Relaxed crystal structures

La2Os2I (P63/mmc), relaxed in PBE:
{"group": "P6_3/mmc", "cell": {"a": 4.331, "c": 18.049}, "sites": [["La", "4f", "1/3", "2/3", 0.1413], ["Os", "2b", 0, 0, 0.25], ["Os", "2d", "1/3", "2/3", 0.75], ["I", "2a", 0, 0, 0]]}

Cs2NaLaI6 (P21/c), relaxed in PBE:
{"group": "P2_1/n", "cell": {"a": 8.735, "b": 9.058, "c": 12.543, "beta": 90.23}, "sites": [["La", "2a", 0, 0, 0], ["Na", "2d", 0, 0, 0.5], ["Cs", "4e", 0.5189, 0.937, 0.2495], ["I", "4e", 0.073, 0.0105, 0.2478], ["I", "4e", 0.7067, 0.2011, 0.0379], ["I", "4e", 0.1993, 0.29, 0.9637]]}

LaMgIO6 (P-31c), relaxed in PBE:
{"group": "P-31c", "cell": {"a": 5.292, "c": 10.336}, "sites": [["La", "2b", 0, 0, 0], ["Mg", "2c", "1/3", "2/3", 0.25], ["I", "2d", "2/3", "1/3", 0.25], ["O", "12i", 0.3818, 0.0271, 0.1447]]}

CaLaIO6 (P-31c), relaxed in PBE:
{"group": "P-31c", "cell": {"a": 5.644, "c": 9.875}, "sites": [["La", "2b", 0, 0, 0], ["Ca", "2c", "1/3", "2/3", 0.25], ["I", "2d", "2/3", "1/3", 0.25], ["O", "12i", 0.387, 0.0563, 0.1396]]}

CaLaIO6 (P-31c), relaxed in PBE:
{"group": "P-31c", "cell": {"a": 5.848, "c": 9.209}, "sites": [["Ca", "2b", 0, 0, 0], ["La", "2c", "1/3", "2/3", 0.25], ["I", "2d", "2/3", "1/3", 0.25], ["O", "12i", 0.3925, 0.066, 0.1333]]}

PbLa4I5 (C2/m), relaxed in PBE:
{"group": "C2/m", "cell": {"a": 19.77, "b": 4.517, "c": 9.479, "beta": 100.73}, "sites": [["Pb", "2a", 0, 0, 0], ["La", "4i", 0.0011, 0.5, 0.2346], ["La", "4i", 0.1637, 0, 0.065], ["I", "2c", 0, 0, 0.5], ["I", "4i", 0.1683, 0.5, 0.3201], ["I", "4i", 0.1683, 0.5, 0.8105]]}

LaMgIO6 (P312), relaxed in PBE:
{"group": "P312", "cell": {"a": 5.285, "c": 5.174}, "sites": [["La", "1a", 0, 0, 0], ["Mg", "1d", "1/3", "2/3", 0.5], ["I", "1f", "2/3", "1/3", 0.5], ["O", "6l", 0.3811, 0.0265, 0.2899]]}
